Relaxed point defects in Li3TaO4 (C2/c)

Each is one defect in a periodic cell, named by the atoms that it adds and removes. Nearby atoms may have rearranged, and its site needn't be the most stable one. Unless it was free, the lattice is the bulk crystal's, which may come from another functional.

O in place of one Ta atom (Li48O65Ta15, charge +1, atomic moments summing to 1.6 μB), loosely relaxed in r2SCAN:
128
Lattice="-4.2656 0 -8.2578 8.4813 -8.4954 -0.0086 -8.4813 -8.4954 0.0086" pbc="T T T"
Li -6.416 -13.778 -7.32
Li -2.079 -13.755 -7.316
O -4.266 -13.684 -7.329
O -4.256 -9.652 -7.273
Li -6.333 -9.502 -7.341
Li 2.167 -9.486 -7.341
O -8.494 -9.437 -7.33
O -0.002 -9.413 -7.318
O -8.481 -5.413 -7.284
O -0.008 -5.402 -7.282
O -4.221 -5.169 -7.32
O -4.239 -1.152 -7.279
Li -4.423 -16.126 -7.238
Li -8.693 -11.855 -7.22
Li -0.208 -11.878 -7.229
O -2.246 -11.684 -7.179
Ta -4.123 -11.538 -7.226
Li -4.444 -7.621 -7.219
O -6.478 -7.437 -7.174
O 2.011 -7.412 -7.189
Ta -8.358 -7.298 -7.233
Ta 0.128 -7.291 -7.208
O -2.224 -3.182 -7.154
Ta -4.105 -3.032 -7.233
O -6.259 -11.71 -7.138
Li -10.607 -9.542 -7.12
Li -2.127 -9.545 -7.116
O -10.498 -7.434 -7.124
O -1.998 -7.438 -7.097
Li -6.365 -5.305 -7.137
Li -2.063 -5.22 -7.121
O -6.248 -3.184 -7.138
Li -4.341 -13.822 -5.321
O -4.391 -11.708 -5.255
O -8.633 -7.441 -5.263
O -4.394 -3.188 -5.261
Ta -2.281 -15.784 -5.171
Li -1.976 -11.861 -5.172
O 0.081 -11.683 -5.235
Ta -6.551 -11.567 -5.166
Ta 1.96 -11.531 -5.197
Li -8.505 -9.541 -5.245
Li -0.005 -9.53 -5.23
Li -6.194 -7.62 -5.161
Li 2.296 -7.557 -5.216
O -4.157 -7.431 -5.202
O -0.117 -7.428 -5.236
O 4.313 -7.423 -5.225
Li -4.253 -5.283 -5.241
O 2.068 -5.161 -5.184
O 0.062 -3.166 -5.223
O -2.163 -13.898 -5.088
Li -0.045 -13.75 -5.125
O -6.384 -9.662 -5.101
O 2.086 -9.645 -5.072
Li -4.317 -9.507 -5.064
Li 4.159 -9.498 -5.073
O -2.134 -9.425 -5.056
Ta -2.282 -7.302 -5.133
O -2.144 -5.413 -5.084
O -6.39 -5.167 -5.066
Li -1.942 -3.373 -5.145
O -2.156 -0.921 -5.057
Li 0 -5.272 -4.977
O -2.118 -16.048 -3.198
O 2.11 -11.786 -3.203
O -6.372 -11.682 -3.215
Li -4.256 -11.703 -3.201
O -2.112 -11.594 -3.156
O -2.108 -7.572 -3.175
Li -8.435 -7.49 -3.188
Li 0.023 -7.426 -3.166
O -6.361 -7.314 -3.156
Li -4.194 -3.227 -3.191
Li -1.943 -13.583 -3.146
Ta -1.972 -9.708 -3.092
Li -6.57 -9.336 -3.096
O 2.354 -7.149 -3.126
O 2.619 -5.821 -3.096
O 3.949 -5.567 -3.058
Ta -6.227 -5.437 -3.101
Li -2.321 -5.091 -3.087
O -2.124 -3.078 -3.144
Ta -1.982 -1.202 -3.097
O 0.103 -13.783 -3.012
Li 0.012 -11.695 -3.007
Li 1.91 -9.734 -3.042
O -4.112 -9.56 -3.001
O -0.09 -9.561 -3.033
O -8.586 -9.548 -3.04
O 4.357 -9.548 -2.996
Li 4.354 -7.555 -2.991
Li -4.253 -7.447 -2.995
O -4.355 -5.295 -3.04
O -0.002 -5.249 -2.973
Li 0.008 -3.206 -3.003
Li 2.111 -3.267 -1.213
O -2.024 -13.809 -1.131
O 1.983 -13.789 -1.141
Li 2.122 -11.714 -1.086
O -6.273 -9.56 -1.099
O -2.26 -9.562 -1.128
O 2.216 -9.533 -1.1
O 6.222 -9.528 -1.139
Li -2.128 -7.44 -1.124
Li 6.355 -7.432 -1.137
O -2.023 -5.31 -1.079
O -0.008 -15.83 -0.986
Ta -0.126 -13.951 -1.025
Li -2.197 -11.761 -0.976
O -4.276 -11.604 -1.008
O 4.215 -11.573 -0.971
Ta -4.398 -9.712 -1.034
Ta 4.102 -9.699 -1.019
Li 0.189 -9.34 -1.028
O 0.009 -7.328 -1.004
Ta -0.12 -5.444 -1.044
O 1.975 -5.281 -0.995
Li -4.066 -5.11 -1.032
Li 4.265 -5.135 -0.999
Li 0.184 -0.876 -1.042
O -0.01 -11.814 -0.934
O -4.261 -7.571 -0.937
Li -6.412 -7.494 -0.949
O 4.216 -7.546 -0.926
Li 2.079 -7.444 -0.856
O -0.021 -3.298 -0.934
Li -2.166 -3.241 -0.945

O in place of one Ta atom (Li48O65Ta15, charge -1), loosely relaxed in r2SCAN:
128
Lattice="-4.2656 0 -8.2578 8.4813 -8.4954 -0.0086 -8.4813 -8.4954 0.0086" pbc="T T T"
O -4.244 -13.692 -7.339
Li -2.097 -13.735 -7.321
O -4.231 -9.639 -7.294
Li 2.177 -9.5 -7.336
O -8.503 -9.428 -7.32
O -0.01 -9.422 -7.328
O -8.507 -5.408 -7.271
O -0.01 -5.408 -7.29
O -4.249 -5.142 -7.294
O -4.247 -1.169 -7.273
Li -4.429 -16.151 -7.243
Li -6.411 -13.738 -7.223
Li -8.66 -11.867 -7.183
Li -0.231 -11.875 -7.224
O -6.225 -11.689 -7.16
O -2.256 -11.686 -7.192
Ta -4.164 -11.52 -7.236
Li -6.349 -9.54 -7.237
Li -4.449 -7.586 -7.244
O -6.479 -7.428 -7.168
O 2.007 -7.434 -7.201
Ta -8.351 -7.29 -7.228
Ta 0.128 -7.283 -7.215
Li -6.325 -5.293 -7.222
Li -2.109 -5.239 -7.222
Ta -4.087 -3.075 -7.227
Li -10.621 -9.551 -7.117
Li -2.142 -9.552 -7.121
O -1.994 -7.461 -7.097
O -10.502 -7.43 -7.118
O -6.264 -3.157 -7.136
O -2.215 -3.165 -7.117
Li -4.371 -13.812 -5.319
O -4.347 -11.7 -5.255
Li -8.441 -9.58 -5.257
O -8.641 -7.433 -5.257
Li -4.26 -5.29 -5.262
O -4.41 -3.182 -5.251
Ta -2.29 -15.782 -5.164
Li -2.032 -11.843 -5.18
O 0.069 -11.677 -5.229
Ta 1.954 -11.536 -5.203
O -6.379 -9.676 -5.187
Li -0.009 -9.522 -5.225
Li -6.192 -7.691 -5.165
O -4.161 -7.439 -5.211
O -0.117 -7.429 -5.242
Li 2.286 -7.4 -5.217
O 4.304 -7.418 -5.227
O 2.117 -5.154 -5.217
O 0.082 -3.191 -5.193
O -2.162 -13.895 -5.076
Li -0.047 -13.737 -5.123
Ta -6.504 -11.626 -5.057
O 2.073 -9.647 -5.062
Li -4.342 -9.515 -5.079
Li 4.138 -9.495 -5.097
Ta -2.289 -7.293 -5.139
O -2.166 -5.418 -5.108
O -6.398 -5.161 -5.064
Li -1.899 -3.422 -5.138
O -2.163 -0.911 -5.059
O -2.137 -9.432 -5.048
Li 0.081 -5.279 -4.947
O -2.132 -16.043 -3.195
O 2.108 -11.788 -3.198
Li -4.283 -11.691 -3.179
O -6.338 -11.585 -3.19
O -2.12 -7.573 -3.184
Li -8.41 -7.515 -3.186
Li 0.02 -7.386 -3.167
O -6.355 -7.325 -3.163
Li -4.178 -3.255 -3.202
Li -1.947 -13.576 -3.138
O -2.117 -11.589 -3.146
Ta -1.981 -9.7 -3.077
Li 1.907 -9.728 -3.052
Li -6.528 -9.491 -3.14
O 2.317 -7.095 -3.143
O 2.564 -5.758 -3.103
O 3.903 -5.526 -3.052
Ta -6.219 -5.444 -3.109
O -2.133 -3.075 -3.149
Ta -1.983 -1.202 -3.107
O 0.105 -13.792 -3.014
Li 0.011 -11.697 -3.007
O -0.096 -9.562 -3.03
O -8.595 -9.54 -3.04
O -4.11 -9.542 -2.99
O 4.349 -9.54 -3.001
Li 4.315 -7.525 -2.995
Li -4.247 -7.448 -2.99
O -4.349 -5.305 -3.037
O -0.104 -5.292 -2.998
Li -2.181 -5.127 -3.043
Li 0.048 -3.237 -3.029
Li 2.124 -3.333 -1.269
O -2.024 -13.816 -1.134
O 1.976 -13.8 -1.146
Li 2.111 -11.723 -1.078
O -2.26 -9.555 -1.121
O -6.266 -9.53 -1.072
O 2.216 -9.535 -1.114
O 6.214 -9.531 -1.144
Li -2.095 -7.401 -1.095
Li 6.348 -7.433 -1.135
Ta -0.053 -5.428 -1.133
O -0.011 -15.843 -0.988
Ta -0.138 -13.959 -1.019
O -4.278 -11.599 -0.998
O 4.215 -11.578 -0.975
Ta -4.399 -9.707 -1.021
Ta 4.097 -9.697 -1.029
Li 0.196 -9.308 -1.03
Li -6.414 -7.501 -0.955
O 0.014 -7.334 -1.014
O -2.003 -5.298 -1.001
O 1.968 -5.313 -0.975
Li -3.996 -5.118 -1.031
Li 4.137 -5.141 -1
Li 0.204 -0.92 -1.038
Li -2.21 -11.769 -0.947
O -0.004 -11.823 -0.948
O -4.258 -7.561 -0.928
O 4.213 -7.544 -0.931
Li 2.073 -7.374 -0.869
Li -2.146 -3.272 -0.932
O 0.006 -3.282 -0.939

O in place of one Ta atom (Li48O65Ta15, charge -3), loosely relaxed in r2SCAN:
128
Lattice="-4.2656 0 -8.2578 8.4813 -8.4954 -0.0086 -8.4813 -8.4954 0.0086" pbc="T T T"
Li -6.459 -13.658 -7.301
O -4.217 -13.676 -7.346
Li -2.099 -13.723 -7.301
O -4.188 -9.628 -7.302
Li 2.17 -9.492 -7.279
O -8.52 -9.42 -7.333
O 0 -9.44 -7.303
Li -4.43 -7.601 -7.251
O -8.502 -5.409 -7.267
O -0.054 -5.415 -7.341
O -4.302 -5.117 -7.255
O -4.264 -1.164 -7.256
Li -4.469 -16.137 -7.221
Li -8.724 -11.887 -7.207
Li -0.221 -11.874 -7.213
O -2.24 -11.682 -7.184
O -6.194 -11.594 -7.24
Ta -4.16 -11.514 -7.242
Li -6.336 -9.556 -7.247
O -6.477 -7.433 -7.173
O 2.011 -7.433 -7.19
Ta -8.35 -7.291 -7.226
Ta 0.138 -7.273 -7.206
Li -6.305 -5.296 -7.249
Li -2.154 -5.251 -7.238
Ta -4.105 -3.083 -7.222
Li -10.638 -9.553 -7.103
Li -2.131 -9.555 -7.116
O -1.985 -7.48 -7.088
O -10.499 -7.429 -7.114
O -6.28 -3.153 -7.119
O -2.235 -3.149 -7.092
O 2.017 -5.053 -5.45
O -4.355 -11.703 -5.27
Li -8.419 -9.585 -5.271
O -8.627 -7.44 -5.26
Li -4.268 -5.296 -5.265
Ta -2.293 -15.77 -5.163
Li -4.466 -13.807 -5.164
Li -2.025 -11.861 -5.169
O 0.066 -11.692 -5.202
Ta 1.954 -11.547 -5.178
O -6.379 -9.666 -5.218
Li 0.011 -9.51 -5.209
Li -6.189 -7.71 -5.173
O -4.154 -7.444 -5.21
O -0.113 -7.415 -5.228
O 4.312 -7.407 -5.247
O -4.416 -3.181 -5.233
O 0.04 -3.153 -5.214
O -2.122 -13.894 -5.086
Li -0.058 -13.749 -5.091
Ta -6.535 -11.671 -5.106
O 2.068 -9.67 -5.075
Li -4.368 -9.539 -5.063
Li 4.106 -9.456 -5.094
Ta -2.276 -7.295 -5.138
Li 2.3 -7.121 -5.067
O -2.173 -5.418 -5.112
O -6.396 -5.177 -5.056
Li -1.914 -3.418 -5.135
O -2.167 -0.902 -5.057
O -2.125 -9.437 -5.04
Li 0.071 -5.258 -4.957
O 2.698 -5.949 -3.365
O -2.11 -16.048 -3.193
Li -4.355 -11.855 -3.157
O 2.124 -11.806 -3.188
O -6.367 -11.58 -3.23
Li -6.531 -9.533 -3.178
O -2.125 -7.576 -3.179
Li -8.407 -7.516 -3.185
Li 0.132 -7.37 -3.155
O -6.345 -7.335 -3.163
Li -4.172 -3.254 -3.195
O -2.128 -3.077 -3.157
Li -2.169 -13.638 -3.095
O -2.126 -11.593 -3.131
Ta -1.979 -9.705 -3.072
Li 1.99 -9.5 -3.098
Ta -6.212 -5.455 -3.103
Ta -1.976 -1.204 -3.106
O -4.395 -14.033 -2.988
O 0.127 -13.804 -3.01
Li 0.017 -11.699 -2.997
O -0.093 -9.56 -3.023
O 4.371 -9.556 -2.988
O -8.588 -9.536 -3.041
O -4.115 -9.527 -2.99
Li -4.237 -7.455 -2.993
O 2.336 -7.337 -2.991
O -4.336 -5.315 -3.038
O -0.107 -5.289 -3.003
Li -2.14 -5.139 -3.014
Li 0.048 -3.244 -3.047
Li 4.289 -7.485 -2.941
Li 2.087 -3.348 -1.31
O -1.992 -13.81 -1.115
O 2.004 -13.812 -1.144
Li 2.122 -11.709 -1.088
O -2.277 -9.552 -1.125
O 2.239 -9.572 -1.106
O -6.281 -9.52 -1.077
O 6.238 -9.54 -1.143
Li -2.063 -7.361 -1.099
Li 6.349 -7.427 -1.115
Ta 0.022 -5.432 -1.132
Li 3.881 -5.18 -1.081
O -0.002 -15.839 -0.979
Ta -0.115 -13.95 -1.021
Li -2.237 -11.775 -0.962
O 0.037 -11.824 -0.965
O -4.313 -11.597 -0.999
O 4.242 -11.59 -0.966
Ta -4.418 -9.708 -1.033
Ta 4.112 -9.706 -1.006
Li 0.246 -9.299 -1.033
O 0.012 -7.339 -0.996
Li 2.118 -7.314 -1.002
O -1.988 -5.293 -0.998
Li -3.966 -5.121 -1.027
Li 0.187 -0.923 -1.027
O -4.266 -7.553 -0.929
O 4.256 -7.591 -0.901
Li -6.418 -7.504 -0.947
O 1.918 -5.284 -0.878
Li -2.128 -3.3 -0.929
O 0.001 -3.259 -0.932

O in place of one Ta atom (Li48O65Ta15, charge -5), loosely relaxed in r2SCAN:
128
Lattice="-4.2656 0 -8.2578 8.4813 -8.4954 -0.0086 -8.4813 -8.4954 0.0086" pbc="T T T"
O -4.204 -13.687 -7.32
Ta -4.168 -11.513 -7.252
Li -6.331 -9.551 -7.26
O -4.199 -9.63 -7.338
O -0.023 -9.467 -7.307
Li 2.109 -9.499 -7.255
O -8.521 -9.399 -7.305
Li -4.386 -7.576 -7.271
O -8.505 -5.408 -7.263
O -0.073 -5.42 -7.338
Li -6.306 -5.311 -7.276
Li -2.162 -5.29 -7.294
O -4.3 -5.142 -7.266
Li -6.415 -13.738 -7.202
Li -2.116 -13.736 -7.237
Li -8.738 -11.926 -7.203
Li -0.236 -11.883 -7.216
O -2.254 -11.707 -7.152
O -6.203 -11.633 -7.224
Li 3.918 -7.652 -7.182
O -6.479 -7.426 -7.176
O 1.953 -7.43 -7.227
Ta -8.354 -7.288 -7.205
Ta 0.083 -7.282 -7.244
Ta -4.126 -3.106 -7.223
O -4.303 -1.186 -7.23
Li -10.661 -9.556 -7.092
Li -2.132 -9.558 -7.132
O -2.035 -7.485 -7.069
O -10.486 -7.445 -7.104
O -6.294 -3.231 -7.13
O -2.256 -3.153 -7.085
O -4.38 -11.608 -5.283
Li -8.431 -9.586 -5.273
O 4.319 -7.464 -5.261
O -0.177 -7.421 -5.26
Li -4.282 -5.32 -5.269
O 2.056 -5.065 -5.311
O 0.043 -11.753 -5.201
Ta 1.928 -11.617 -5.19
O 2.039 -9.768 -5.172
O -6.397 -9.654 -5.227
Li 0.042 -9.481 -5.206
Li -6.202 -7.69 -5.178
O -8.607 -7.45 -5.249
O -4.174 -7.451 -5.203
O -4.433 -3.228 -5.235
O 0.044 -3.166 -5.233
Ta -2.304 -15.787 -5.147
O -2.069 -13.924 -5.126
Li -0.066 -13.785 -5.074
Li -2.042 -11.889 -5.133
Ta -6.53 -11.662 -5.087
Li -4.373 -9.516 -5.101
Li 4.037 -9.486 -5.133
Ta -2.284 -7.293 -5.127
O -2.197 -5.413 -5.109
Li -1.918 -3.422 -5.141
O -2.144 -0.92 -5.06
O -2.144 -9.433 -5.018
O -6.401 -5.253 -5.049
Li 0.074 -5.278 -4.946
Li -4.456 -13.728 -4.801
Li 2.269 -6.903 -4.741
O -2.083 -16.07 -3.199
O 2.111 -11.864 -3.198
Li -4.352 -11.584 -3.226
O -6.4 -11.516 -3.216
Li -6.549 -9.505 -3.174
O 2.021 -7.756 -3.171
Li 3.896 -7.694 -3.234
O -2.16 -7.569 -3.163
Li -8.422 -7.532 -3.169
Li 0.245 -7.47 -3.19
Li -4.175 -3.258 -3.201
O -2.12 -3.089 -3.173
Li -2.082 -13.617 -3.08
O -2.04 -11.557 -3.112
Li 1.89 -9.504 -3.13
O -6.35 -7.37 -3.145
O 3.598 -5.899 -3.064
Ta -6.22 -5.486 -3.087
Ta -1.984 -1.211 -3.097
O 0.124 -13.847 -2.984
O -3.857 -13.31 -3.036
Li -0.001 -11.688 -2.961
Ta -1.972 -9.686 -3.044
O -0.108 -9.612 -3
O 4.376 -9.631 -3.007
O -8.588 -9.55 -3.033
O -4.149 -9.548 -2.974
Li -4.242 -7.474 -2.997
O -4.343 -5.337 -3.032
O -0.132 -5.26 -3.018
Li -2.148 -5.138 -3.022
Li 0.033 -3.234 -3.043
Li 2.485 -6.787 -1.759
Li 3.973 -5.035 -1.305
Li 2.071 -3.301 -1.304
Li 6.248 -7.406 -1.167
Ta 0 -5.447 -1.157
O 2.019 -13.841 -1.126
Li 2.133 -11.758 -1.076
O 6.241 -9.55 -1.147
O -2.316 -9.53 -1.104
Li 0.419 -9.146 -1.069
Li -2.082 -7.347 -1.096
Ta -0.112 -13.987 -0.977
O -1.972 -13.85 -1.035
O 0.039 -11.879 -0.958
Li -2.287 -11.839 -0.964
O 4.275 -11.618 -0.966
O 2.223 -9.781 -1.046
Ta -4.428 -9.683 -1.003
Ta 4.066 -9.723 -1.024
O -6.302 -9.515 -1.037
O -0.091 -7.314 -0.984
O -2.009 -5.277 -1.013
Li -3.973 -5.12 -1.023
Li 0.146 -0.929 -1.003
O 0.013 -15.876 -0.947
O -4.331 -11.549 -0.901
O 4.198 -7.646 -0.922
Li -6.431 -7.516 -0.903
O -4.281 -7.542 -0.917
O 1.89 -5.199 -0.924
Li -2.153 -3.301 -0.927
O -0.034 -3.24 -0.924

O in place of one Ta atom (Li48O65Ta15, charge -2, atomic moments summing to 0.9 μB), loosely relaxed in r2SCAN:
128
Lattice="-4.2656 0 -8.2578 8.4813 -8.4954 -0.0086 -8.4813 -8.4954 0.0086" pbc="T T T"
Li -6.437 -13.687 -7.256
O -4.219 -13.683 -7.344
Li -2.091 -13.724 -7.319
Ta -4.162 -11.51 -7.252
O -4.206 -9.629 -7.301
Li 2.168 -9.494 -7.308
O -8.511 -9.43 -7.324
O -0.008 -9.425 -7.322
O -8.504 -5.412 -7.271
O -0.031 -5.407 -7.31
O -4.3 -5.119 -7.255
O -4.263 -1.165 -7.26
Li -4.447 -16.159 -7.241
Li -8.695 -11.874 -7.185
Li -0.223 -11.872 -7.221
O -2.245 -11.679 -7.196
O -6.204 -11.639 -7.209
Li -6.347 -9.566 -7.232
Li -4.447 -7.6 -7.245
O -6.478 -7.437 -7.168
O 2.001 -7.434 -7.209
Ta -8.35 -7.294 -7.226
Ta 0.123 -7.274 -7.217
Li -6.313 -5.294 -7.239
Li -2.147 -5.236 -7.215
Ta -4.096 -3.077 -7.216
Li -10.632 -9.559 -7.108
Li -2.134 -9.555 -7.116
O -1.996 -7.473 -7.092
O -10.498 -7.434 -7.12
O -2.228 -3.152 -7.088
O -6.28 -3.142 -7.127
Li -4.384 -13.793 -5.314
O -4.338 -11.702 -5.271
Li -8.411 -9.602 -5.262
O -8.634 -7.438 -5.26
Li -4.272 -5.291 -5.26
O 2.102 -5.131 -5.347
Ta -2.29 -15.781 -5.168
Li -2.032 -11.846 -5.183
O 0.059 -11.686 -5.215
Ta 1.945 -11.54 -5.189
O -6.375 -9.693 -5.2
Li 0.003 -9.507 -5.215
Li -6.192 -7.722 -5.166
O -4.161 -7.445 -5.208
O -0.114 -7.415 -5.24
O 4.31 -7.404 -5.249
Li 2.291 -7.208 -5.215
O -4.422 -3.175 -5.236
O 0.076 -3.197 -5.2
O -2.147 -13.897 -5.079
Li -0.05 -13.744 -5.114
Ta -6.504 -11.688 -5.081
O 2.06 -9.659 -5.056
Li -4.361 -9.535 -5.072
Li 4.107 -9.47 -5.096
Ta -2.285 -7.297 -5.139
O -2.176 -5.422 -5.105
O -6.402 -5.165 -5.059
Li -1.897 -3.431 -5.131
O -2.167 -0.906 -5.059
O -2.13 -9.433 -5.044
Li 0.09 -5.281 -4.95
O -2.126 -16.04 -3.197
O 2.109 -11.796 -3.188
Li -4.304 -11.741 -3.178
O -6.343 -11.595 -3.207
Li -6.527 -9.532 -3.167
O -2.12 -7.575 -3.18
Li -8.404 -7.52 -3.188
Li 0.037 -7.372 -3.162
O -6.349 -7.329 -3.164
Li -4.176 -3.258 -3.201
O -2.132 -3.075 -3.154
Li -1.979 -13.596 -3.124
O -2.118 -11.593 -3.14
Ta -1.978 -9.707 -3.075
Li 1.927 -9.688 -3.062
O 2.353 -7.149 -3.136
O 2.61 -5.797 -3.112
Ta -6.22 -5.45 -3.107
Ta -1.98 -1.2 -3.11
O -4.521 -14.03 -3.043
O 0.112 -13.801 -3.013
Li 0.012 -11.7 -2.999
O -0.094 -9.56 -3.024
O -8.592 -9.542 -3.043
O -4.11 -9.542 -2.99
O 4.355 -9.541 -2.999
Li -4.244 -7.454 -2.989
Li 4.323 -7.518 -2.977
O -4.346 -5.311 -3.039
O -0.096 -5.294 -2.993
Li -2.146 -5.138 -3.019
Li 0.051 -3.247 -3.041
Li 2.094 -3.326 -1.278
O -1.999 -13.815 -1.129
O 1.993 -13.808 -1.147
Li 2.117 -11.721 -1.082
O -2.272 -9.555 -1.124
O -6.273 -9.533 -1.074
O 2.225 -9.544 -1.118
O 6.218 -9.527 -1.147
Li -2.073 -7.37 -1.094
Li 6.348 -7.423 -1.125
Ta 0.002 -5.425 -1.12
O -0.003 -15.846 -0.985
Ta -0.121 -13.959 -1.014
Li -2.228 -11.783 -0.953
O 0.02 -11.825 -0.962
O -4.298 -11.601 -0.998
O 4.225 -11.582 -0.976
Ta -4.41 -9.712 -1.022
Ta 4.103 -9.697 -1.021
Li 0.22 -9.297 -1.032
Li -6.415 -7.51 -0.955
O 0.021 -7.336 -1.006
O -1.99 -5.295 -0.995
Li -3.973 -5.121 -1.032
Li 3.954 -5.137 -1.006
Li 0.194 -0.933 -1.03
O -4.262 -7.565 -0.928
O 4.214 -7.553 -0.926
Li 2.086 -7.347 -0.903
O 1.939 -5.291 -0.867
Li -2.132 -3.291 -0.932
O 0.004 -3.264 -0.929

O in place of one Ta atom (Li48O65Ta15, charge -4, atomic moments summing to 0.9 μB), loosely relaxed in r2SCAN:
128
Lattice="-4.2656 0 -8.2578 8.4813 -8.4954 -0.0086 -8.4813 -8.4954 0.0086" pbc="T T T"
O -4.231 -13.689 -7.332
Li -2.097 -13.729 -7.284
Ta -4.172 -11.501 -7.269
O -4.206 -9.622 -7.339
O -0.025 -9.481 -7.292
Li 2.122 -9.507 -7.259
O -8.513 -9.431 -7.312
Li -4.395 -7.583 -7.266
O -8.496 -5.42 -7.27
O -0.069 -5.426 -7.315
Li -6.309 -5.304 -7.254
Li -2.187 -5.281 -7.25
O -4.297 -5.135 -7.259
Li -4.541 -16.158 -7.194
Li -6.462 -13.71 -7.222
Li -8.71 -11.861 -7.166
Li -0.219 -11.869 -7.213
O -2.26 -11.7 -7.182
O -6.214 -11.641 -7.216
Li -6.343 -9.561 -7.238
O -6.475 -7.441 -7.177
O 1.961 -7.432 -7.172
Ta -8.346 -7.298 -7.217
Ta 0.085 -7.299 -7.209
Ta -4.116 -3.098 -7.217
O -4.292 -1.178 -7.23
Li -10.656 -9.556 -7.095
Li -2.136 -9.549 -7.133
O -10.482 -7.455 -7.108
O -2.032 -7.482 -7.064
O -6.285 -3.205 -7.115
O -2.246 -3.152 -7.083
Li -4.427 -13.795 -5.298
O -4.362 -11.629 -5.298
Li -8.409 -9.605 -5.259
O -8.606 -7.462 -5.259
Li -4.288 -5.312 -5.26
O 2.085 -5.114 -5.3
Li -2.025 -11.853 -5.173
O 0.051 -11.726 -5.198
Ta 1.938 -11.584 -5.167
O -6.387 -9.681 -5.211
Li 0.01 -9.523 -5.209
Li -6.202 -7.714 -5.171
O -4.179 -7.453 -5.199
O -0.166 -7.428 -5.234
O 4.322 -7.396 -5.241
O -4.427 -3.209 -5.226
O 0.07 -3.188 -5.214
Ta -2.285 -15.779 -5.148
O -2.054 -13.913 -5.144
Li -0.054 -13.766 -5.085
Ta -6.5 -11.691 -5.064
O 2.05 -9.728 -5.134
Li -4.374 -9.528 -5.081
Li 4.087 -9.497 -5.134
Ta -2.294 -7.295 -5.121
O -2.201 -5.417 -5.099
Li -1.909 -3.433 -5.133
O -2.17 -0.916 -5.063
O -2.145 -9.436 -5.025
Li 2.19 -7.077 -4.973
O -6.401 -5.232 -5.048
Li 0.088 -5.276 -4.932
O -4.121 -13.443 -3.428
Li 3.903 -7.664 -3.284
O -2.068 -16.062 -3.21
O 2.112 -11.863 -3.189
Li -4.332 -11.606 -3.158
O -6.388 -11.536 -3.195
Li -6.553 -9.514 -3.171
O -2.164 -7.576 -3.156
O 2.087 -7.566 -3.198
Li -8.424 -7.535 -3.176
Li 0.258 -7.373 -3.205
Li -4.18 -3.265 -3.192
O -2.129 -3.084 -3.169
Li -2.177 -13.551 -3.116
O -2.086 -11.568 -3.127
Ta -1.967 -9.686 -3.053
Li 1.912 -9.377 -3.131
O -6.356 -7.366 -3.144
Ta -6.222 -5.483 -3.091
Li 0.028 -3.23 -3.052
Ta -1.993 -1.206 -3.098
O 0.123 -13.84 -2.997
Li 0.003 -11.695 -2.98
O -8.596 -9.557 -3.039
O -0.102 -9.594 -3.012
O 4.364 -9.602 -3.002
O -4.141 -9.549 -2.976
Li -4.249 -7.474 -2.99
O -4.346 -5.34 -3.024
O -0.134 -5.258 -3.009
Li -2.153 -5.134 -3.014
O 4.08 -5.945 -2.572
Li 2.339 -7.023 -1.488
Li 2.044 -3.278 -1.293
Li 6.195 -7.369 -1.219
Ta 0.001 -5.432 -1.15
O -2.004 -13.818 -1.099
O 1.992 -13.838 -1.129
Li 2.117 -11.738 -1.1
O 2.217 -9.718 -1.08
O -2.299 -9.549 -1.11
O 6.23 -9.549 -1.145
Li 0.346 -9.199 -1.057
Li -2.064 -7.357 -1.093
O -0.011 -15.865 -0.953
Ta -0.14 -13.982 -1.005
O 0.014 -11.861 -0.97
Li -2.239 -11.787 -0.952
O -4.313 -11.578 -0.966
O 4.261 -11.623 -0.965
Ta -4.426 -9.694 -1.014
Ta 4.073 -9.726 -1.019
O -6.297 -9.528 -1.043
O -0.036 -7.312 -0.995
O -2.002 -5.286 -0.999
Li -3.966 -5.12 -1.023
Li 3.86 -4.997 -0.958
Li 0.135 -0.931 -1.007
O 4.187 -7.666 -0.872
O -4.279 -7.567 -0.923
Li -6.44 -7.516 -0.913
O 1.916 -5.214 -0.916
Li -2.147 -3.298 -0.921
O -0.027 -3.242 -0.921
